Relaxed point defects in CoIrP4 (P21)

Each is one defect in a periodic cell, named by the atoms that it adds and removes. Nearby atoms may have rearranged, and its site needn't be the most stable one. Unless it was free, the lattice is the bulk crystal's, which may come from another functional.

P in place of one Ir atom (Co12Ir11P49, charge +3, atomic moments summing to 0.8 μB), loosely relaxed in r2SCAN:
72
Lattice="1.1752 0 10.5936 7.9055 -5.6841 -5.2667 7.9055 5.6841 -5.2667" pbc="T T T"
Ir 13.259 -0.003 -8.109
P 12.652 -2.155 -7.52
P 12.973 0.733 -5.828
P 9.912 -3.596 -5.595
P 9.937 2.095 -5.585
Co 12.09 -2.847 -5.47
Co 12.081 2.853 -5.463
P 11.506 -0.736 -4.952
Co 9.366 0.008 -5.048
Co 15.033 0.019 -5.04
P 8.493 -2.117 -4.713
P 8.488 3.565 -4.724
P 6.115 -3.497 -3.336
P 6.129 2.174 -3.319
P 11.802 2.168 -3.328
P 8.731 -5.008 -3.129
P 8.824 0.677 -3.007
P 14.482 0.683 -2.992
Ir 5.336 -0.02 -2.828
Ir 11.009 -0.017 -2.817
Ir 8.247 -2.877 -2.432
Ir 8.241 2.849 -2.43
P 4.735 -2.163 -2.245
P 10.412 -2.171 -2.237
P 10.438 3.437 -2.233
P 7.443 -0.676 -1.93
P 13.112 -0.662 -1.904
P 7.47 5.021 -1.925
P 5.051 0.71 -0.518
P 10.738 0.717 -0.532
P 7.706 -3.575 -0.3
P 7.716 2.098 -0.301
P 13.37 2.1 -0.269
Co 9.867 -2.837 -0.197
Co 9.882 2.868 -0.2
Co 1.38 0.011 0.157
Co 7.123 0.001 0.241
P 3.512 -0.722 0.319
P 14.913 -0.739 0.348
Co 12.784 0.012 0.263
P 9.247 4.934 0.308
P 9.276 -0.738 0.351
P 6.254 -2.122 0.573
P 11.919 -2.108 0.615
P 6.26 3.558 0.572
P 3.919 2.267 1.928
P 9.542 -3.494 1.976
P 9.534 2.17 1.977
P 6.595 0.685 2.285
P 12.249 0.68 2.313
Ir 8.761 5.677 2.444
P 3.354 -0.073 2.483
Ir 8.766 -0.015 2.474
Ir 5.971 -2.855 2.869
Ir 11.643 -2.853 2.896
Ir 5.974 2.819 2.873
Ir 11.635 2.831 2.892
P 8.156 3.525 3.039
P 8.16 -2.159 3.054
P 5.284 -0.665 3.433
P 10.867 -0.668 3.382
P 8.433 -4.942 4.722
P 8.491 0.731 4.755
P 2.829 0.761 4.909
P 5.476 2.125 5.017
Co 7.603 -2.827 5.091
Co 7.609 2.855 5.094
Co 4.86 0.024 5.535
P 7.049 -0.733 5.648
P 4.018 -2.131 5.884
P 4.332 0.69 7.589
P 2.925 -0.674 8.594

One interstitial Co atom (Co33Ir32P128, charge +3), loosely relaxed in r2SCAN:
193
Lattice="7.9055 11.3683 -5.2667 -7.9055 11.3683 5.2667 14.7429 0 5.347" pbc="T T T"
P 6.124 7.868 -3.33
P 6.107 13.542 -3.332
P 8.825 12.031 -2.991
Ir 11.011 11.343 -2.808
Ir 5.352 11.361 -2.834
Ir 8.223 8.516 -2.41
Ir 8.227 14.218 -2.429
P 4.743 9.211 -2.257
P 10.41 9.191 -2.225
P 4.745 14.901 -2.248
P 7.451 10.702 -1.919
P 13.119 10.702 -1.886
P 5.123 6.456 -0.589
P 10.727 6.406 -0.527
P 5.068 12.09 -0.546
P 10.733 12.066 -0.507
P 16.387 12.087 -0.504
P 5.066 17.774 -0.539
P 2.179 1.938 -0.352
P 2.037 7.81 -0.315
P 7.718 7.797 -0.282
P 13.373 7.79 -0.26
P 2.054 13.47 -0.302
P 7.72 13.478 -0.281
P 2.054 19.146 -0.305
Co 4.243 2.833 -0.225
Co 4.206 8.537 -0.201
Co 9.863 8.534 -0.178
Co 15.526 8.539 -0.158
P 13.388 13.472 -0.239
Co 4.208 14.219 -0.206
Co 15.52 14.22 -0.163
Co 4.204 19.897 -0.2
Co 9.882 14.216 -0.145
Co 1.455 5.698 0.231
Co 7.129 5.704 0.241
Co 1.469 11.374 0.228
Co 7.133 11.384 0.24
Co 1.468 17.058 0.225
Co 7.133 17.061 0.25
P 3.662 5.04 0.281
P 9.277 4.95 0.343
P 3.619 10.637 0.33
Co 12.793 11.381 0.273
Co 18.451 11.378 0.285
P 3.617 16.313 0.328
P 9.275 10.623 0.356
P 14.942 10.63 0.373
P 20.597 10.63 0.385
P 9.282 16.329 0.369
P 6.278 3.578 0.598
P 0.28 3.685 0.608
P 11.925 9.246 0.615
P 17.587 9.25 0.627
P 0.589 9.253 0.58
P 6.27 9.259 0.592
P 0.603 14.929 0.571
P 6.264 14.935 0.59
P 11.953 14.939 0.648
P 0.598 20.595 0.566
Co 2.294 3.53 1.124
P 3.915 2.107 1.939
P -1.793 7.87 1.947
P -1.786 13.544 1.937
P 9.532 2.177 1.977
P 3.882 7.885 1.98
P 9.54 7.864 1.987
P 15.198 7.869 1.999
P 3.876 13.545 1.963
P 9.54 13.542 2.017
P 15.2 13.544 2.01
P 3.881 19.224 1.966
P 9.538 19.235 1.989
P 6.588 0.679 2.306
P 0.907 6.381 2.304
P 6.588 6.382 2.288
P 12.232 6.368 2.305
P 17.905 6.371 2.322
P 0.917 12.049 2.276
P 6.581 12.05 2.293
P 12.245 12.046 2.326
P 17.906 12.048 2.332
P 0.92 17.732 2.271
P 6.579 17.734 2.3
P 12.243 17.735 2.323
Ir -2.564 5.682 2.437
Ir 3.109 5.676 2.438
Ir -2.563 11.358 2.434
Ir -2.559 17.05 2.425
Ir 8.757 5.678 2.472
Ir 14.422 5.682 2.489
Ir 3.1 11.359 2.458
Ir 8.765 11.358 2.478
Ir 14.428 11.359 2.5
Ir 3.102 17.04 2.456
Ir 8.765 17.046 2.483
Ir 14.426 17.044 2.494
Ir 5.972 2.846 2.879
Ir 11.631 2.833 2.893
Ir 0.315 8.518 2.862
Ir 5.978 8.524 2.875
Ir 11.639 8.517 2.899
Ir 17.302 8.517 2.915
Ir 0.312 14.199 2.858
Ir 5.978 14.201 2.876
Ir 11.642 14.198 2.91
Ir 17.306 14.2 2.913
Ir 5.98 19.885 2.882
Ir 11.639 19.884 2.898
P 13.809 3.527 3.039
P -3.166 9.205 3.018
P 2.496 9.213 3.046
P -3.16 14.894 2.996
P 2.498 14.889 3.034
P 8.165 3.521 3.057
P 8.165 9.208 3.06
P 13.823 9.21 3.076
P 8.16 14.896 3.062
P 13.831 14.892 3.084
P 8.163 20.576 3.06
P 2.56 3.554 3.231
P -0.458 10.708 3.35
P -0.454 16.389 3.339
P -0.468 5.039 3.368
P 5.227 5.048 3.382
P 10.857 5.021 3.375
P 16.522 5.028 3.372
P 5.204 10.712 3.367
P 10.867 10.703 3.39
P 16.532 10.708 3.407
P 5.204 16.389 3.367
P 10.868 16.391 3.394
P 16.527 16.387 3.41
P -2.821 12.064 4.714
P 2.818 12.092 4.742
P 14.145 0.709 4.771
P 2.828 6.42 4.754
P 8.479 6.41 4.757
P 14.12 6.425 4.755
P 8.482 12.087 4.762
P 14.149 12.089 4.784
P 8.484 17.778 4.766
P 14.149 17.774 4.78
P 11.097 2.103 5.013
P -0.194 7.795 4.995
P 5.471 7.8 5.01
P 11.122 7.793 5.023
P -0.194 13.472 4.985
P 5.463 13.473 5
P 11.135 13.468 5.035
P 11.13 19.156 5.024
Co 13.247 2.862 5.108
Co 1.958 8.538 5.087
Co 7.617 8.536 5.103
Co 13.28 8.537 5.127
Co 1.952 14.223 5.086
Co 7.62 14.222 5.106
Co 13.285 14.219 5.127
Co 13.281 19.906 5.123
Co 4.885 5.703 5.534
Co -6.428 11.341 5.486
Co -0.778 11.38 5.518
Co 4.882 11.38 5.533
Co 4.881 17.063 5.532
P 7.04 4.95 5.638
P 12.648 4.993 5.637
Co 10.534 5.695 5.551
P -4.28 10.603 5.602
P 1.373 10.632 5.616
P 7.029 10.63 5.629
Co 10.544 11.374 5.552
P 7.028 16.319 5.625
P 12.699 16.316 5.647
Co 10.545 17.061 5.554
P 12.694 10.631 5.652
P 9.666 3.565 5.901
P -1.642 9.246 5.866
P 9.676 9.246 5.898
P 4.018 9.253 5.883
P 4.013 14.933 5.871
P 9.68 14.931 5.889
P 7.292 7.862 7.268
P 7.287 13.542 7.257
P 9.989 6.362 7.603
P 4.333 12.048 7.578
P 9.993 12.035 7.587
Ir 0.86 11.359 7.742
Ir 6.521 11.357 7.759
Ir 9.394 8.51 8.181
Ir 9.378 14.189 8.185
P 5.916 9.205 8.34
P 2.963 10.704 8.652
P 8.617 10.685 8.657

Co in place of one Ir atom (Co33Ir31P128, charge -1, atomic moments summing to 0.9 μB), relaxed in r2SCAN:
192
Lattice="7.9055 11.3683 -5.2667 -7.9055 11.3683 5.2667 14.7429 0 5.347" pbc="T T T"
P 6.135 7.867 -3.317
P 6.142 13.543 -3.324
P 8.934 12.022 -2.982
Ir 5.366 11.364 -2.833
Co 11.038 11.359 -2.748
Ir 8.242 8.535 -2.418
Ir 8.246 14.187 -2.415
P 4.755 14.886 -2.254
P 4.756 9.21 -2.249
P 10.429 9.299 -2.232
P 7.491 10.727 -1.933
P 13.053 10.709 -1.936
P 10.72 12.078 -0.593
P 5.063 6.399 -0.543
P 10.728 6.414 -0.529
P 5.073 12.086 -0.549
P 16.383 12.087 -0.507
P 5.061 17.782 -0.543
P 2.048 2.083 -0.301
P 2.053 7.788 -0.305
P 7.722 7.797 -0.294
P 13.372 7.794 -0.264
P 2.053 13.474 -0.305
P 7.719 13.47 -0.291
P 13.373 13.47 -0.262
P 2.05 19.165 -0.301
Co 4.203 2.836 -0.185
Co 4.204 8.535 -0.201
Co 9.869 8.549 -0.185
Co 15.523 8.538 -0.161
Co 4.204 14.22 -0.203
Co 9.866 14.215 -0.184
Co 15.524 14.22 -0.16
Co 4.194 19.919 -0.176
Co 1.467 5.691 0.223
Co 7.13 5.696 0.24
Co 1.468 11.378 0.223
Co 7.132 11.378 0.243
Co 12.776 11.378 0.247
Co 1.468 17.063 0.224
Co 7.127 17.061 0.242
P 3.615 4.933 0.329
P 9.279 4.952 0.343
P 3.618 10.632 0.324
P 9.279 10.637 0.334
Co 18.447 11.378 0.281
P 3.617 16.321 0.326
P 9.277 16.311 0.346
P 14.925 10.634 0.356
P 20.604 10.638 0.377
P 0.605 3.55 0.567
P 6.258 3.556 0.592
P 0.602 9.245 0.57
P 6.269 9.247 0.584
P 17.588 9.248 0.628
P 11.923 9.251 0.608
P 0.602 14.93 0.571
P 6.267 14.928 0.583
P 11.926 14.928 0.608
P 0.608 20.63 0.566
P 3.865 2.095 2.003
P 9.531 2.18 1.982
P -1.794 7.869 1.956
P 3.874 7.859 1.964
P 9.54 7.866 1.978
P 15.203 7.868 2.006
P -1.793 13.547 1.956
P 9.543 13.546 1.978
P 15.203 13.547 2.006
P 3.875 13.551 1.962
P 9.533 19.233 1.982
P 3.864 19.262 1.978
P 6.565 0.67 2.292
P 0.918 6.358 2.272
P 6.579 6.362 2.288
P 12.243 6.367 2.313
P 17.907 6.365 2.334
P 0.915 12.048 2.273
P 6.583 12.049 2.287
P 12.24 12.047 2.3
P 17.916 12.047 2.33
P 0.924 17.747 2.271
P 6.581 17.738 2.292
P 12.242 17.734 2.312
Ir -2.558 5.676 2.437
Ir -2.557 17.043 2.438
Ir 3.105 5.665 2.454
Ir 8.764 5.676 2.473
Ir 14.428 5.679 2.495
Ir -2.57 11.357 2.454
Ir 3.102 11.36 2.453
Ir 8.769 11.361 2.471
Ir 14.429 11.361 2.495
Ir 8.766 17.044 2.475
Ir 14.428 17.045 2.497
Ir 3.104 17.055 2.455
Ir 5.974 2.823 2.877
Ir 11.634 2.834 2.89
Ir 0.315 8.516 2.856
Ir 5.978 8.515 2.87
Ir 11.642 8.52 2.895
Ir 17.309 8.519 2.914
Ir 0.316 14.203 2.856
Ir 5.979 14.201 2.87
Ir 11.643 14.2 2.895
Ir 17.31 14.2 2.914
Ir 5.971 19.89 2.875
Ir 11.633 19.885 2.89
P 2.518 3.499 3.035
P -3.172 9.212 3.038
P 2.5 9.205 3.033
P -3.167 14.888 3.031
P 2.502 14.897 3.033
P 8.156 3.523 3.053
P 13.822 3.524 3.074
P 8.164 9.207 3.051
P 13.826 9.21 3.079
P 8.166 14.89 3.051
P 13.827 14.891 3.078
P 8.158 20.576 3.055
P -0.453 5.008 3.339
P -0.46 10.707 3.348
P -0.451 16.396 3.341
P 5.207 5.016 3.362
P 10.867 5.023 3.383
P 16.531 5.02 3.405
P 5.207 10.707 3.359
P 10.87 10.709 3.381
P 16.536 10.708 3.403
P 5.208 16.394 3.362
P 10.87 16.389 3.384
P 16.533 16.391 3.404
P 2.819 6.399 4.74
P 2.817 12.089 4.739
P 14.134 0.723 4.769
P 8.482 6.404 4.759
P 14.144 6.405 4.783
P -2.866 12.07 4.766
P 8.482 12.089 4.756
P 14.144 12.087 4.785
P 8.484 17.774 4.761
P 14.147 17.775 4.783
P 11.13 2.105 5.021
P -0.197 7.79 4.985
P 5.467 7.789 5
P 11.13 7.792 5.024
P -0.195 13.472 4.985
P 5.468 13.475 4.999
P 11.131 13.472 5.023
P 11.135 19.16 5.023
Co 13.278 2.854 5.123
Co 1.955 8.536 5.082
Co 7.618 8.536 5.101
Co 13.28 8.541 5.133
Co 1.957 14.224 5.082
Co 7.619 14.222 5.1
Co 13.282 14.219 5.129
Co 13.285 19.907 5.127
Co 4.884 5.693 5.528
Co 10.546 5.695 5.549
Co -6.462 11.373 5.459
Co -0.779 11.376 5.513
Co 4.88 11.378 5.522
Co 10.546 11.378 5.547
Co 4.884 17.064 5.53
P 7.033 4.947 5.633
P 1.366 10.632 5.613
P 7.031 10.632 5.625
P 7.034 16.317 5.633
Co 10.549 17.062 5.551
P 12.696 4.947 5.655
P 12.691 10.637 5.667
P -4.334 10.657 5.706
P 12.698 16.315 5.657
P 9.683 3.562 5.896
P 4.017 9.246 5.872
P 9.68 9.248 5.896
P -1.647 9.251 5.857
P 4.019 14.932 5.873
P 9.681 14.929 5.897
P 7.288 7.866 7.27
P 7.287 13.548 7.267
P 10 6.367 7.601
P 4.329 12.049 7.574
P 9.986 12.047 7.598
Ir 0.854 11.359 7.743
Ir 6.51 11.361 7.746
Ir 9.39 8.519 8.179
Ir 9.391 14.2 8.177
P 5.915 9.209 8.34
P 2.957 10.707 8.648
P 8.61 10.709 8.659

Co in place of one Ir atom (Co33Ir31P128, charge -2), relaxed in r2SCAN:
192
Lattice="7.9055 11.3683 -5.2667 -7.9055 11.3683 5.2667 14.7429 0 5.347" pbc="T T T"
P 6.145 7.869 -3.318
P 6.155 13.539 -3.33
P 8.982 12.004 -3.02
Ir 5.375 11.365 -2.838
Co 11.096 11.365 -2.652
Ir 8.252 8.541 -2.428
Ir 8.256 14.18 -2.426
P 4.766 9.211 -2.251
P 4.764 14.883 -2.257
P 10.446 9.321 -2.215
P 7.517 10.741 -1.957
P 13.089 10.708 -1.912
P 5.081 12.084 -0.553
P 10.737 12.081 -0.561
P 5.062 6.396 -0.541
P 10.73 6.416 -0.529
P 16.385 12.09 -0.507
P 5.058 17.787 -0.543
P 2.034 2.062 -0.318
P 2.056 7.787 -0.305
P 7.731 7.8 -0.303
P 13.377 7.796 -0.261
P 2.056 13.474 -0.305
P 7.729 13.466 -0.301
P 13.382 13.471 -0.254
P 2.048 19.172 -0.305
Co 4.2 2.829 -0.177
Co 4.207 8.534 -0.203
Co 9.873 8.547 -0.174
Co 15.532 8.538 -0.157
Co 4.208 14.219 -0.205
Co 9.871 14.214 -0.173
Co 15.531 14.223 -0.155
Co 4.188 19.921 -0.166
Co 1.467 5.689 0.221
Co 7.131 5.696 0.237
Co 1.47 11.378 0.225
Co 7.141 11.378 0.237
Co 1.47 17.065 0.222
Co 7.127 17.06 0.24
P 3.613 4.925 0.33
P 9.279 4.953 0.341
P 3.621 10.633 0.321
P 9.287 10.637 0.341
Co 12.793 11.381 0.271
Co 18.44 11.38 0.281
P 3.62 16.322 0.326
P 9.275 16.309 0.344
P 14.929 10.636 0.359
P 20.601 10.642 0.365
P 0.605 3.54 0.557
P 6.253 3.552 0.594
P 0.604 9.244 0.571
P 6.276 9.246 0.574
P 17.592 9.248 0.628
P 11.931 9.255 0.612
P 0.604 14.931 0.571
P 6.273 14.925 0.576
P 11.932 14.926 0.609
P 0.607 20.645 0.551
P 3.871 2.079 2.028
P 9.529 2.182 1.978
P -1.798 7.872 1.961
P 3.873 7.858 1.961
P 9.544 7.869 1.98
P 15.209 7.87 2.009
P -1.798 13.547 1.964
P 9.546 13.546 1.983
P 15.21 13.549 2.011
P 3.874 13.551 1.959
P 9.531 19.232 1.977
P 3.869 19.273 1.989
P 6.572 0.668 2.302
P 0.917 6.356 2.271
P 6.579 6.362 2.284
P 12.245 6.367 2.312
P 17.91 6.365 2.334
P 0.912 12.048 2.273
P 6.585 12.049 2.28
P 12.247 12.049 2.306
P 17.923 12.046 2.33
P 6.581 17.738 2.289
P 12.242 17.734 2.309
P 0.929 17.754 2.268
Ir -2.556 5.675 2.438
Ir 3.099 11.36 2.449
Ir -2.555 17.042 2.44
Ir 3.105 5.663 2.453
Ir 8.765 5.678 2.472
Ir 14.43 5.68 2.494
Ir -2.578 11.357 2.461
Ir 8.768 11.361 2.476
Ir 14.437 11.362 2.506
Ir 8.767 17.044 2.474
Ir 14.43 17.046 2.499
Ir 3.106 17.057 2.455
Ir 5.977 2.824 2.881
Ir 11.628 2.835 2.883
Ir 0.312 8.515 2.856
Ir 5.978 8.514 2.863
Ir 11.648 8.52 2.896
Ir 17.316 8.519 2.915
Ir 0.315 14.204 2.856
Ir 5.979 14.2 2.864
Ir 11.648 14.202 2.898
Ir 17.317 14.201 2.917
Ir 5.983 19.89 2.88
Ir 11.627 19.884 2.883
P 2.523 3.493 3.04
P -3.179 9.214 3.048
P 2.498 9.204 3.03
P -3.174 14.885 3.039
P 2.501 14.899 3.031
P 8.158 3.523 3.054
P 13.82 3.522 3.071
P 8.164 9.207 3.051
P 13.831 9.211 3.083
P 8.166 14.89 3.05
P 13.832 14.891 3.082
P 8.165 20.577 3.055
P -0.45 4.999 3.336
P 5.206 10.707 3.35
P -0.448 16.399 3.338
P 5.207 5.015 3.361
P 10.868 5.023 3.381
P 16.532 5.019 3.403
P -0.466 10.708 3.351
P 10.873 10.709 3.379
P 16.545 10.709 3.404
P 5.211 16.394 3.359
P 10.872 16.39 3.383
P 16.537 16.392 3.403
P 14.109 0.728 4.748
P 2.817 6.398 4.739
P 2.812 12.088 4.735
P 8.482 6.404 4.759
P 14.144 6.405 4.784
P -2.89 12.057 4.786
P 8.482 12.089 4.756
P 14.146 12.086 4.792
P 8.486 17.774 4.761
P 14.149 17.778 4.784
P 11.128 2.105 5.018
P -0.204 7.792 4.986
P 5.466 7.79 4.995
P 11.131 7.793 5.023
P -0.201 13.471 4.985
P 5.466 13.475 4.993
P 11.133 13.472 5.023
P 11.139 19.161 5.021
Co 13.269 2.855 5.115
Co 1.952 8.536 5.078
Co 7.615 8.535 5.097
Co 13.28 8.542 5.136
Co 1.955 14.224 5.078
Co 7.616 14.222 5.096
Co 13.283 14.219 5.133
Co 13.283 19.906 5.124
Co -6.517 11.372 5.38
Co 4.884 5.694 5.526
Co 10.548 5.696 5.547
Co -0.784 11.376 5.515
Co 4.873 11.378 5.51
Co 10.55 11.377 5.54
Co 4.886 17.065 5.528
P 7.034 4.948 5.635
P 1.361 10.632 5.611
P 7.026 10.63 5.616
P 7.035 16.318 5.631
Co 10.55 17.062 5.55
P 12.696 4.947 5.655
P 12.69 10.639 5.673
P -4.383 10.674 5.748
P 12.7 16.316 5.659
P 9.687 3.563 5.897
P 4.013 9.246 5.866
P 9.679 9.248 5.891
P -1.657 9.255 5.861
P 4.018 14.933 5.868
P 9.68 14.929 5.892
P 7.283 7.868 7.266
P 7.278 13.546 7.259
P 10.003 6.368 7.6
P 4.321 12.049 7.567
P 9.977 12.046 7.587
Ir 0.863 11.36 7.741
Ir 6.494 11.361 7.722
Ir 9.385 8.519 8.166
Ir 9.385 14.203 8.164
P 5.909 9.209 8.334
P 2.957 10.705 8.648
P 8.594 10.709 8.627
